Relaxed structures from a DFT study of Se on Si's site at the double Shockley stacking fault (6,2) on (0001) in SiC (P63mc); 4H polytype

They can include metastable forms, forms that only their symmetry keeps from distorting, and reference structures, such as a clean host or a free molecule. Many lattices were held, and may come from another functional. Learned potentials proposed many of the starting structures, and made any amorphous part.

A periodic cell with the fault and a point defect at one site (144 C, 1 Se and 143 Si atoms), relaxed in r2SCAN:
288
Lattice="9.2277 -5.3276 0 0 10.6552 0 -1.538 0.8879 30.1994" pbc="T T T"
Si 7.688 -2.666 0.01
Si 3.074 -0.002 0.01
Si 6.15 -0.002 0.01
Si 9.225 -0.002 0.01
Si 1.536 2.662 0.01
Si 4.612 2.662 0.01
Si 7.687 2.662 0.01
Si 3.074 5.326 0.01
Si 6.149 5.326 0.01
Si 9.225 5.326 0.01
Si 1.536 7.989 0.01
Si 4.612 7.989 0.01
C 7.69 -2.665 1.894
C 3.076 -0.001 1.894
C 6.152 -0.001 1.894
C 1.538 2.662 1.894
C 4.614 2.662 1.894
C 7.69 2.662 1.894
C 0 5.326 1.894
C 3.076 5.326 1.894
C 6.152 5.326 1.894
C 1.538 7.99 1.894
C 4.614 7.99 1.894
C 0 10.654 1.894
Si 7.69 -4.441 2.528
Si 3.076 -1.777 2.528
Si 6.152 -1.777 2.527
Si 1.538 0.887 2.528
Si 4.614 0.887 2.528
Si 7.69 0.887 2.528
Si 0 3.551 2.527
Si 3.076 3.551 2.527
Si 6.152 3.55 2.527
Si 1.538 6.214 2.528
Si 4.614 6.214 2.528
Si 0 8.878 2.528
C 7.692 -4.44 4.418
C 3.078 -1.776 4.418
C 6.154 -1.776 4.418
C 1.54 0.887 4.418
C 4.616 0.887 4.418
C 7.692 0.887 4.418
C 0.002 3.551 4.418
C 3.078 3.551 4.418
C 6.154 3.551 4.418
C 1.54 6.215 4.418
C 4.616 6.215 4.418
C 0.002 8.879 4.418
Si 4.617 -2.664 5.044
Si 7.692 -2.664 5.044
Si 0.003 0 5.045
Si 3.078 0 5.045
Si 6.154 0 5.044
Si 1.541 2.663 5.045
Si 4.616 2.663 5.044
Si 7.692 2.663 5.045
Si 0.003 5.327 5.044
Si 3.079 5.327 5.045
Si 6.154 5.327 5.045
Si 1.54 7.991 5.044
C 4.617 -2.663 6.928
C 7.693 -2.663 6.928
C 0.003 0.001 6.929
C 3.079 0.001 6.929
C 6.155 0.001 6.928
C 1.541 2.665 6.928
C 4.617 2.665 6.928
C 7.693 2.665 6.928
C 0.003 5.328 6.928
C 3.079 5.328 6.928
C 6.155 5.328 6.928
C 1.541 7.992 6.928
Si 6.155 -3.551 7.562
Si 1.541 -0.887 7.562
Si 4.618 -0.887 7.562
Si 7.693 -0.887 7.562
Si 0.003 1.777 7.562
Si 3.079 1.777 7.562
Si 6.155 1.777 7.562
Si 1.541 4.441 7.562
Si 4.617 4.441 7.562
Si 7.693 4.441 7.562
Si 0.004 7.105 7.562
Si 3.079 7.105 7.562
C 6.157 -3.55 9.453
C 1.543 -0.886 9.453
C 4.619 -0.886 9.453
C 7.695 -0.886 9.452
C 0.005 1.778 9.453
C 3.081 1.778 9.453
C 6.157 1.778 9.453
C 1.543 4.442 9.453
C 4.619 4.442 9.453
C 7.694 4.442 9.453
C 0.005 7.106 9.453
C 3.081 7.106 9.452
Si 4.619 -2.662 10.08
Si 7.695 -2.662 10.08
Si 0.005 0.002 10.08
Si 3.081 0.002 10.079
Si 6.157 0.002 10.08
Si 1.543 2.666 10.079
Si 4.619 2.666 10.079
Si 7.695 2.666 10.08
Si 0.005 5.33 10.08
Si 3.081 5.33 10.079
Si 6.157 5.33 10.08
Si 1.543 7.993 10.08
C 4.62 -2.661 11.965
C 7.696 -2.661 11.965
C 0.006 0.003 11.965
C 3.082 0.003 11.965
C 6.158 0.003 11.965
C 1.544 2.667 11.965
C 4.62 2.667 11.965
C 7.696 2.666 11.965
C 0.006 5.331 11.965
C 3.082 5.331 11.965
C 6.157 5.33 11.965
C 1.544 7.994 11.965
Si 7.695 -4.437 12.592
Si 3.082 -1.773 12.591
Si 6.158 -1.773 12.592
Si 1.544 0.891 12.59
Si 4.621 0.89 12.591
Si 7.696 0.891 12.593
Si 0.006 3.555 12.591
Si 3.082 3.555 12.591
Si 6.158 3.554 12.592
Si 1.544 6.219 12.592
Si 4.62 6.219 12.593
Si 0.006 8.882 12.592
C 7.695 -4.437 14.481
C 3.082 -1.773 14.48
C 6.159 -1.773 14.479
C 1.544 0.891 14.479
C 4.621 0.89 14.479
C 7.696 0.891 14.48
C 0.006 3.555 14.48
C 3.082 3.556 14.479
C 6.157 3.554 14.48
C 1.544 6.219 14.479
C 4.62 6.219 14.48
C 0.006 8.882 14.481
Si 6.156 -3.549 15.105
Si 1.544 -0.887 15.097
Si 4.621 -0.887 15.099
Si 7.696 -0.885 15.104
Si 0.005 1.779 15.097
Si 3.084 1.78 15.095
Si 6.159 1.778 15.104
Si 1.543 4.444 15.099
Si 4.62 4.443 15.104
Si 7.693 4.441 15.102
Si 0.006 7.105 15.105
Si 3.082 7.106 15.104
C 6.156 -3.55 16.994
C 1.543 -0.887 16.997
C 4.622 -0.888 16.994
C 7.695 -0.887 16.994
C 0.004 1.778 16.997
C 3.085 1.78 16.992
C 6.157 1.777 16.993
C 1.543 4.446 16.994
C 4.618 4.442 16.993
C 7.689 4.438 16.997
C 0.005 7.105 16.994
C 3.08 7.106 16.994
Si 4.617 -2.666 17.613
Si 7.687 -2.66 17.615
Si 3.086 0.003 17.568
Si 6.159 0.003 17.615
Si 1.546 2.67 17.568
Si 4.625 2.669 17.614
Si 7.694 2.659 17.615
Si 0.001 5.33 17.613
Si 3.083 5.331 17.615
Si 6.151 5.332 17.615
Si 1.541 7.986 17.615
Si -0.003 10.653 17.573
C 4.615 -2.66 19.504
C 7.689 -2.663 19.509
C 3.137 -0.02 19.491
C 6.156 -0.002 19.505
C 1.551 2.726 19.491
C 4.622 2.668 19.506
C 7.688 2.658 19.505
C 0.004 5.327 19.504
C 3.076 5.332 19.505
C 6.146 5.329 19.505
C 1.538 7.99 19.509
C -0.069 10.616 19.498
Si 6.146 -1.771 20.134
Se 1.532 0.884 20.11
Si 4.659 0.912 20.145
Si 7.69 0.884 20.131
Si -0.036 3.575 20.147
Si 3.119 3.579 20.145
Si 6.159 3.556 20.134
Si 1.538 6.208 20.134
Si 4.611 6.218 20.131
Si 7.642 6.235 20.148
Si -0.008 8.829 20.148
Si 3.078 8.837 20.147
C 6.145 -1.777 22.022
C 4.612 0.887 22.022
C 7.685 0.885 22.021
C -0.006 3.552 22.023
C 3.073 3.553 22.022
C 6.148 3.551 22.021
C 1.532 6.212 22.022
C 4.608 6.215 22.021
C 7.678 6.213 22.025
C -0.009 8.872 22.026
C 3.072 8.876 22.023
C 1.529 0.884 22.059
Si 4.611 -0.891 22.653
Si 7.677 -0.886 22.654
Si -0.045 1.795 22.664
Si 3.106 1.795 22.661
Si 6.154 1.778 22.654
Si 1.532 4.44 22.653
Si 4.615 4.442 22.654
Si 7.679 4.435 22.654
Si -0.007 7.091 22.656
Si 3.07 7.093 22.654
Si 6.137 7.105 22.656
Si 1.53 9.72 22.664
C 4.605 -0.892 24.545
C 7.681 -0.892 24.547
C -0.008 1.77 24.545
C 3.064 1.77 24.543
C 6.143 1.772 24.546
C 1.529 4.436 24.545
C 4.605 4.436 24.546
C 7.681 4.435 24.546
C -0.009 7.098 24.547
C 3.067 7.099 24.547
C 6.142 7.1 24.548
C 1.529 9.765 24.545
Si 6.144 -1.78 25.173
Si 1.529 0.884 25.175
Si 4.609 0.881 25.173
Si 7.681 0.884 25.174
Si 6.143 3.547 25.173
Si -0.008 3.552 25.173
Si 3.067 3.552 25.172
Si 1.53 6.212 25.174
Si 4.605 6.211 25.174
Si 7.678 6.209 25.174
Si -0.013 8.873 25.174
Si 3.072 8.874 25.173
C 6.146 -1.778 27.058
C 1.532 0.885 27.057
C 4.608 0.886 27.057
C 7.684 0.885 27.059
C -0.005 3.548 27.057
C 3.07 3.548 27.057
C 6.146 3.549 27.058
C 1.532 6.212 27.058
C 4.608 6.212 27.059
C 7.685 6.213 27.058
C -0.005 8.877 27.058
C 3.07 8.877 27.057
Si 7.684 -2.666 27.692
Si 3.071 -0.003 27.692
Si 6.147 -0.003 27.692
Si 1.533 2.661 27.692
Si 4.609 2.661 27.691
Si 7.684 2.661 27.692
Si -0.005 5.325 27.692
Si 3.071 5.325 27.692
Si 6.146 5.325 27.692
Si 1.533 7.988 27.692
Si 4.609 7.988 27.692
Si -0.006 10.652 27.692
C 7.687 -2.666 29.582
C 3.073 -0.002 29.582
C 6.149 -0.002 29.582
C 1.535 2.661 29.582
C 4.611 2.662 29.582
C 7.687 2.662 29.582
C -0.003 5.325 29.582
C 3.073 5.325 29.582
C 6.149 5.326 29.582
C 1.535 7.989 29.582
C 4.611 7.989 29.582
C -0.002 10.653 29.582

A periodic cell with the fault and a point defect at one site (144 C, 1 Se and 143 Si atoms), relaxed in r2SCAN:
288
Lattice="9.2277 -5.3276 0 0 10.6552 0 -1.538 0.8879 30.1994" pbc="T T T"
Si 4.614 -2.665 0.007
Si 7.69 -2.665 0.007
Si 0 -0.001 0.007
Si 3.076 -0.001 0.007
Si 6.152 -0.001 0.007
Si 1.538 2.663 0.007
Si 4.614 2.663 0.007
Si 7.69 2.663 0.007
Si 0 5.327 0.007
Si 3.076 5.327 0.007
Si 6.152 5.327 0.007
Si 1.538 7.991 0.007
C 4.615 -2.665 1.893
C 7.691 -2.665 1.893
C 0.001 -0.001 1.893
C 3.077 -0.001 1.893
C 6.153 -0.001 1.893
C 1.539 2.663 1.893
C 4.615 2.663 1.893
C 7.691 2.663 1.893
C 0.001 5.327 1.893
C 3.077 5.327 1.893
C 6.153 5.327 1.893
C 1.539 7.99 1.893
Si 7.691 -4.441 2.523
Si 3.077 -1.777 2.523
Si 6.153 -1.777 2.523
Si 1.539 0.887 2.523
Si 4.615 0.887 2.523
Si 7.691 0.887 2.523
Si 0.001 3.551 2.523
Si 3.077 3.551 2.523
Si 6.153 3.551 2.523
Si 1.539 6.215 2.523
Si 4.615 6.215 2.523
Si 0.001 8.878 2.523
C 7.691 -4.44 4.415
C 3.077 -1.777 4.414
C 6.153 -1.777 4.415
C 1.539 0.887 4.415
C 4.615 0.887 4.414
C 7.691 0.887 4.414
C 0.001 3.551 4.415
C 3.077 3.551 4.415
C 6.153 3.551 4.414
C 1.539 6.215 4.414
C 4.615 6.215 4.414
C 0.001 8.879 4.415
Si 4.615 -2.665 5.037
Si 7.691 -2.665 5.038
Si 0.001 0 5.038
Si 3.077 -0.001 5.037
Si 6.153 0 5.037
Si 1.539 2.663 5.038
Si 4.615 2.663 5.037
Si 7.69 2.663 5.037
Si 0.001 5.327 5.037
Si 3.077 5.327 5.037
Si 6.152 5.327 5.037
Si 1.539 7.991 5.037
C 4.614 -2.665 6.923
C 7.69 -2.664 6.924
C 0 0 6.924
C 3.077 -0.001 6.923
C 6.153 0 6.923
C 1.538 2.664 6.924
C 4.614 2.663 6.923
C 7.689 2.664 6.923
C 0 5.329 6.923
C 3.076 5.328 6.923
C 6.151 5.327 6.923
C 1.539 7.991 6.923
Si 1.539 -0.888 7.553
Si 4.616 -0.889 7.552
Si 7.69 -0.887 7.553
Si 0 1.776 7.556
Si 3.077 1.775 7.553
Si 6.152 1.776 7.555
Si 1.538 4.441 7.553
Si 4.612 4.438 7.552
Si 7.689 4.439 7.553
Si 0 7.106 7.552
Si 3.076 7.103 7.555
Si 6.151 7.103 7.553
C 1.541 -0.888 9.444
C 4.619 -0.891 9.443
C 7.691 -0.885 9.444
C 3.078 1.774 9.444
C 6.152 1.776 9.449
C 1.537 4.442 9.445
C 4.609 4.437 9.443
C 7.687 4.439 9.444
C 0 7.109 9.443
C 3.076 7.104 9.45
C 6.15 7.101 9.444
C 0 1.776 9.45
Si 4.616 -2.665 10.073
Si 7.685 -2.661 10.066
Si 3.083 -0.004 10.064
Si 6.153 -0.001 10.073
Si 1.543 2.667 10.066
Si 4.613 2.663 10.073
Si 7.69 2.665 10.073
Si 0 5.335 10.063
Si 3.075 5.327 10.073
Si 6.145 5.324 10.064
Si 1.538 7.993 10.073
Si 0 10.649 10.066
C 3.087 -0.006 11.945
C 0 5.34 11.945
C 6.142 5.321 11.945
C 7.678 -2.657 11.954
C 6.153 0 11.963
C 1.551 2.671 11.954
C 4.614 2.662 11.963
C 7.689 2.664 11.963
C 3.075 5.328 11.963
C 1.539 7.992 11.963
C 4.614 7.99 11.963
C 0 10.641 11.954
Si 1.543 0.885 12.549
Si 0 3.557 12.549
Si 7.685 6.213 12.549
Si 3.078 -1.778 12.586
Si 6.148 -1.773 12.587
Si 4.616 0.887 12.586
Si 7.69 0.89 12.586
Si 3.081 3.554 12.587
Si 6.151 3.55 12.586
Si 1.539 6.218 12.586
Si 4.612 6.215 12.586
Si 0 8.874 12.587
C 6.156 -1.779 14.485
C 1.677 0.807 14.451
C 4.625 0.884 14.477
C 7.688 0.899 14.477
C 3.073 3.549 14.484
C 6.144 3.544 14.477
C 0.001 3.711 14.451
C 7.552 6.135 14.451
C 1.541 6.226 14.477
C 4.604 6.211 14.477
C 0.001 8.883 14.484
C 3.085 8.872 14.476
Se 0.001 1.776 14.617
Si 4.612 -0.887 15.115
Si 7.661 -0.855 15.138
Si 3.12 1.784 15.138
Si 6.153 1.776 15.109
Si 4.616 4.44 15.115
Si 7.676 4.397 15.138
Si 1.568 4.473 15.138
Si 0 7.101 15.115
Si 3.077 7.103 15.11
Si 6.108 7.112 15.138
Si 1.553 9.724 15.138
C 6.15 -3.549 17.008
C 4.613 -0.887 17
C 7.687 -0.888 17.007
C 3.079 1.778 17.007
C 6.152 1.775 16.999
C 1.542 4.439 17.008
C 4.616 4.44 17
C 7.692 4.436 17.008
C 0.001 7.101 17.001
C 3.077 7.103 17
C 1.537 9.763 17.008
C 0.001 1.775 17.08
Si 4.613 -2.661 17.635
Si 7.704 -2.672 17.632
Si 0.001 0.015 17.631
Si 3.074 0.001 17.629
Si 6.149 -0.001 17.635
Si 1.525 2.655 17.632
Si 4.616 2.666 17.635
Si 7.693 2.661 17.635
Si 0.001 5.324 17.629
Si 3.08 5.326 17.636
Si 6.155 5.329 17.629
Si 1.537 7.988 17.635
C 4.612 -2.663 19.519
C 7.682 -2.66 19.526
C 3.075 0.001 19.516
C 6.149 0.001 19.519
C 1.547 2.668 19.526
C 4.617 2.665 19.519
C 7.691 2.66 19.519
C 0 5.325 19.516
C 3.079 5.328 19.519
C 6.154 5.328 19.516
C 1.538 7.988 19.519
C 0 10.645 19.526
Si 7.693 -4.438 20.143
Si 3.074 -1.775 20.144
Si 6.15 -1.775 20.147
Si 1.535 0.889 20.144
Si 4.612 0.889 20.144
Si 7.69 0.885 20.144
Si 0 3.547 20.144
Si 3.077 3.552 20.147
Si 6.154 3.552 20.144
Si 1.538 6.213 20.144
Si 4.616 6.216 20.144
Si 0 8.877 20.147
C 7.689 -4.44 22.031
C 3.074 -1.776 22.03
C 6.148 -1.774 22.033
C 1.537 0.888 22.031
C 4.612 0.889 22.03
C 7.689 0.886 22.03
C -0.001 3.551 22.031
C 3.078 3.553 22.033
C 6.152 3.552 22.03
C 1.538 6.214 22.03
C 4.614 6.216 22.03
C -0.001 8.875 22.033
Si 6.151 -3.551 22.661
Si 4.611 -0.887 22.662
Si 7.688 -0.889 22.661
Si -0.001 1.775 22.66
Si 3.075 1.777 22.661
Si 6.151 1.776 22.659
Si 1.538 4.439 22.661
Si 4.615 4.44 22.662
Si 7.69 4.439 22.66
Si -0.001 7.101 22.661
Si 3.075 7.103 22.659
Si 1.536 9.767 22.661
C 6.151 -3.552 24.553
C 4.612 -0.888 24.553
C 7.689 -0.888 24.553
C -0.001 1.775 24.552
C 3.075 1.776 24.553
C 6.151 1.776 24.552
C 1.537 4.439 24.553
C 4.614 4.44 24.553
C 7.689 4.439 24.553
C -0.001 7.102 24.553
C 3.075 7.103 24.552
C 1.537 9.767 24.553
Si 7.689 -4.44 25.175
Si 3.075 -1.776 25.176
Si 6.151 -1.776 25.175
Si 1.537 0.887 25.175
Si 4.613 0.888 25.176
Si 7.689 0.887 25.176
Si -0.001 3.551 25.175
Si 3.076 3.551 25.175
Si 6.152 3.551 25.176
Si 1.538 6.215 25.176
Si 4.613 6.215 25.176
Si -0.001 8.878 25.175
C 7.689 -4.44 27.061
C 3.075 -1.777 27.061
C 6.151 -1.776 27.061
C 1.538 0.887 27.061
C 4.614 0.888 27.062
C 7.689 0.887 27.061
C 0 3.551 27.061
C 3.076 3.551 27.061
C 6.152 3.551 27.062
C 1.538 6.215 27.061
C 4.613 6.215 27.062
C 0 8.879 27.061
Si 4.613 -2.664 27.692
Si 7.689 -2.664 27.691
Si 0 -0.001 27.691
Si 3.076 -0.001 27.691
Si 6.151 -0.001 27.692
Si 1.538 2.663 27.691
Si 4.613 2.663 27.692
Si 7.689 2.663 27.692
Si 0 5.327 27.691
Si 3.076 5.327 27.692
Si 6.152 5.327 27.692
Si 1.537 7.991 27.692
C 4.614 -2.665 29.584
C 7.69 -2.665 29.583
C 0 -0.001 29.583
C 3.076 -0.001 29.583
C 6.152 -0.001 29.584
C 1.538 2.663 29.583
C 4.614 2.663 29.584
C 7.69 2.663 29.584
C 0 5.327 29.583
C 3.076 5.327 29.584
C 6.152 5.327 29.583
C 1.538 7.991 29.584

A periodic cell with the fault and a point defect at one site (144 C, 1 Se and 143 Si atoms), relaxed in r2SCAN:
288
Lattice="9.2277 -5.3276 0 0 10.6552 0 -1.538 0.8879 30.1994" pbc="T T T"
Si 7.689 -2.665 0.009
Si 3.075 -0.001 0.009
Si 6.151 -0.001 0.009
Si 1.537 2.663 0.009
Si 4.613 2.663 0.009
Si 7.689 2.663 0.009
Si -0.001 5.326 0.009
Si 3.075 5.327 0.009
Si 6.151 5.327 0.009
Si 1.537 7.99 0.009
Si 4.613 7.991 0.009
Si -0.001 10.654 0.009
C 7.689 -2.665 1.894
C 3.076 -0.001 1.894
C 6.152 -0.001 1.894
C 1.538 2.662 1.894
C 4.614 2.663 1.894
C 7.69 2.662 1.894
C 0 5.326 1.894
C 3.076 5.326 1.894
C 6.151 5.326 1.894
C 1.538 7.99 1.894
C 4.614 7.99 1.894
C 0 10.654 1.895
Si 6.151 -1.777 2.525
Si 1.538 0.886 2.525
Si 4.614 0.887 2.525
Si 7.69 0.887 2.525
Si 0 3.55 2.525
Si 3.076 3.55 2.526
Si 6.152 3.55 2.525
Si 1.538 6.214 2.525
Si 4.613 6.214 2.525
Si 7.689 6.214 2.525
Si 0 8.878 2.525
Si 3.076 8.878 2.525
C 6.152 -1.778 4.417
C 1.538 0.886 4.417
C 4.614 0.886 4.417
C 7.69 0.886 4.417
C 0 3.55 4.417
C 6.152 3.55 4.416
C 3.076 3.55 4.417
C 1.538 6.214 4.417
C 4.613 6.214 4.416
C 7.69 6.214 4.417
C 0 8.877 4.417
C 3.076 8.878 4.416
Si 7.689 -2.666 5.041
Si 3.076 -0.002 5.041
Si 6.152 -0.002 5.041
Si 1.538 2.662 5.04
Si 4.614 2.662 5.041
Si 7.689 2.662 5.04
Si 0 5.326 5.041
Si 3.076 5.326 5.041
Si 6.151 5.326 5.04
Si 1.538 7.99 5.041
Si 4.613 7.99 5.04
Si 0 10.653 5.041
C 7.689 -2.665 6.926
C 3.076 -0.002 6.926
C 6.152 -0.001 6.926
C 1.537 2.662 6.926
C 4.613 2.662 6.926
C 7.689 2.662 6.925
C -0.001 5.326 6.926
C 3.075 5.326 6.926
C 6.151 5.326 6.925
C 1.538 7.99 6.926
C 4.613 7.989 6.925
C -0.001 10.653 6.926
Si 4.615 -0.891 7.556
Si 7.689 -0.889 7.557
Si -0.001 1.774 7.556
Si 3.076 1.774 7.557
Si 6.151 1.774 7.558
Si 1.538 4.438 7.557
Si 4.613 4.438 7.557
Si 7.688 4.438 7.557
Si -0.001 7.104 7.556
Si 3.075 7.102 7.558
Si 6.15 7.101 7.557
Si 1.538 9.765 7.557
C 1.537 -0.888 9.45
C 4.617 -0.892 9.447
C 7.69 -0.89 9.45
C -0.001 1.774 9.448
C 3.075 1.774 9.449
C 1.538 4.438 9.449
C 4.611 4.437 9.448
C 7.687 4.437 9.447
C -0.001 7.106 9.447
C 6.149 7.1 9.447
C 6.152 1.774 9.45
C 3.075 7.103 9.45
Si 7.686 -2.669 10.07
Si 3.081 -0.003 10.067
Si 6.153 -0.002 10.076
Si 1.537 2.662 10.069
Si 4.614 2.662 10.075
Si 7.688 2.664 10.076
Si 0.001 5.332 10.067
Si 3.075 5.327 10.075
Si 6.149 5.325 10.075
Si 1.538 7.991 10.076
Si 4.614 7.988 10.076
Si -0.006 10.653 10.071
C 7.684 -2.669 11.956
C 3.089 -0.005 11.952
C 6.154 -0.002 11.963
C 1.534 2.661 11.964
C 4.614 2.662 11.962
C 7.689 2.665 11.964
C 0.003 5.34 11.952
C 3.075 5.327 11.962
C 6.149 5.325 11.956
C 1.538 7.993 11.963
C 4.615 7.989 11.964
C -0.006 10.652 11.957
Si 1.539 0.867 12.539
Si -0.017 3.561 12.539
Si 6.153 -1.778 12.592
Si 4.62 0.889 12.592
Si 7.689 0.89 12.59
Si 3.081 3.554 12.587
Si 6.15 3.554 12.594
Si 1.542 6.219 12.592
Si 4.616 6.212 12.594
Si 7.688 6.213 12.604
Si -0.001 8.879 12.592
Si 3.078 8.876 12.59
C 1.651 0.789 14.41
C -0.029 3.698 14.41
C 6.145 -1.78 14.48
C 4.631 0.885 14.482
C 7.689 0.899 14.481
C 6.151 3.546 14.482
C 3.083 3.556 14.47
C 1.545 6.23 14.482
C 4.61 6.216 14.482
C 7.644 6.188 14.462
C -0.006 8.874 14.48
C 3.086 8.872 14.48
Si 4.613 -0.89 15.111
Si 7.643 -0.863 15.107
Si 3.107 1.79 15.119
Si 6.156 1.782 15.109
Si 4.621 4.443 15.103
Si 1.566 4.459 15.119
Si 7.689 4.451 15.105
Si -0.001 7.102 15.111
Si 3.084 7.103 15.109
Si 6.162 7.096 15.104
Si 1.537 9.713 15.107
Se 0.384 1.996 15.268
C 4.61 -0.892 16.998
C 7.686 -0.894 16.996
C 3.083 1.765 17.006
C 6.15 1.772 16.999
C 1.532 4.45 17.006
C 4.61 4.437 16.997
C 7.682 4.431 16.997
C -0.004 7.101 16.998
C 3.073 7.103 16.998
C 6.141 7.1 16.997
C 1.531 9.765 16.996
C -0.033 1.756 17.164
Si 3.077 -0.005 17.63
Si 6.143 0 17.628
Si 1.564 2.678 17.639
Si 4.617 2.66 17.631
Si 7.685 2.657 17.624
Si -0.003 5.33 17.63
Si 3.075 5.331 17.631
Si 6.15 5.326 17.625
Si 1.534 7.982 17.628
Si 4.607 7.989 17.624
Si 7.639 -2.658 17.654
Si -0.02 10.608 17.654
C 7.683 -2.659 19.531
C 3.072 -0.003 19.516
C 6.148 0 19.515
C 1.545 2.668 19.53
C 4.614 2.664 19.518
C 7.688 2.661 19.514
C -0.004 5.326 19.516
C 3.077 5.327 19.518
C 6.151 5.327 19.514
C 1.536 7.988 19.515
C 4.611 7.991 19.515
C 0.001 10.647 19.531
Si 1.539 0.887 20.146
Si 4.61 0.888 20.141
Si 7.686 0.886 20.142
Si 0 3.553 20.146
Si 6.151 3.551 20.142
Si 1.536 6.212 20.141
Si 4.613 6.215 20.142
Si 7.687 6.214 20.144
Si 3.072 8.877 20.143
Si 6.144 -1.772 20.15
Si 3.08 3.554 20.15
Si -0.001 8.871 20.15
C 6.146 -1.775 22.033
C 1.535 0.887 22.031
C 4.61 0.888 22.028
C 7.686 0.887 22.029
C -0.003 3.552 22.031
C 3.076 3.553 22.034
C 6.15 3.552 22.029
C 1.535 6.214 22.028
C 4.612 6.216 22.029
C 7.687 6.215 22.03
C -0.003 8.875 22.033
C 3.072 8.878 22.029
Si 4.609 -0.888 22.662
Si 7.686 -0.888 22.661
Si -0.002 1.775 22.661
Si 3.073 1.776 22.662
Si 6.148 1.776 22.66
Si 1.536 4.439 22.662
Si 4.613 4.44 22.662
Si 7.687 4.439 22.661
Si -0.003 7.1 22.662
Si 3.073 7.102 22.66
Si 6.149 7.103 22.661
Si 1.535 9.766 22.661
C 4.61 -0.888 24.553
C 7.687 -0.888 24.553
C -0.003 1.776 24.552
C 3.073 1.776 24.553
C 6.149 1.776 24.552
C 1.536 4.439 24.553
C 4.612 4.44 24.553
C 7.687 4.439 24.553
C -0.003 7.102 24.553
C 3.073 7.103 24.552
C 6.149 7.104 24.553
C 1.535 9.766 24.553
Si 6.149 -1.776 25.176
Si 1.535 0.887 25.176
Si 4.611 0.888 25.177
Si 7.687 0.887 25.177
Si -0.002 3.551 25.176
Si 3.074 3.552 25.176
Si 6.15 3.551 25.177
Si 1.536 6.215 25.177
Si 4.612 6.215 25.177
Si 7.688 6.215 25.177
Si -0.002 8.878 25.176
Si 3.073 8.879 25.176
C 6.15 -1.776 27.062
C 1.536 0.887 27.062
C 4.612 0.887 27.062
C 7.688 0.887 27.062
C -0.002 3.551 27.062
C 3.075 3.551 27.062
C 6.15 3.551 27.062
C 1.537 6.215 27.062
C 4.612 6.215 27.062
C 7.688 6.215 27.062
C -0.002 8.878 27.062
C 3.074 8.879 27.062
Si 7.688 -2.665 27.693
Si 3.074 -0.001 27.693
Si 6.15 -0.001 27.693
Si 1.537 2.663 27.693
Si 4.612 2.663 27.693
Si 7.688 2.663 27.693
Si -0.001 5.327 27.693
Si 3.075 5.327 27.693
Si 6.15 5.327 27.693
Si 1.537 7.991 27.693
Si 4.612 7.991 27.693
Si -0.002 10.654 27.693
C 7.689 -2.665 29.584
C 3.075 -0.001 29.584
C 6.151 -0.001 29.585
C 1.537 2.663 29.584
C 4.613 2.663 29.584
C 7.689 2.663 29.584
C -0.001 5.327 29.585
C 3.075 5.327 29.585
C 6.151 5.327 29.584
C 1.537 7.99 29.585
C 4.613 7.99 29.584
C -0.001 10.654 29.584
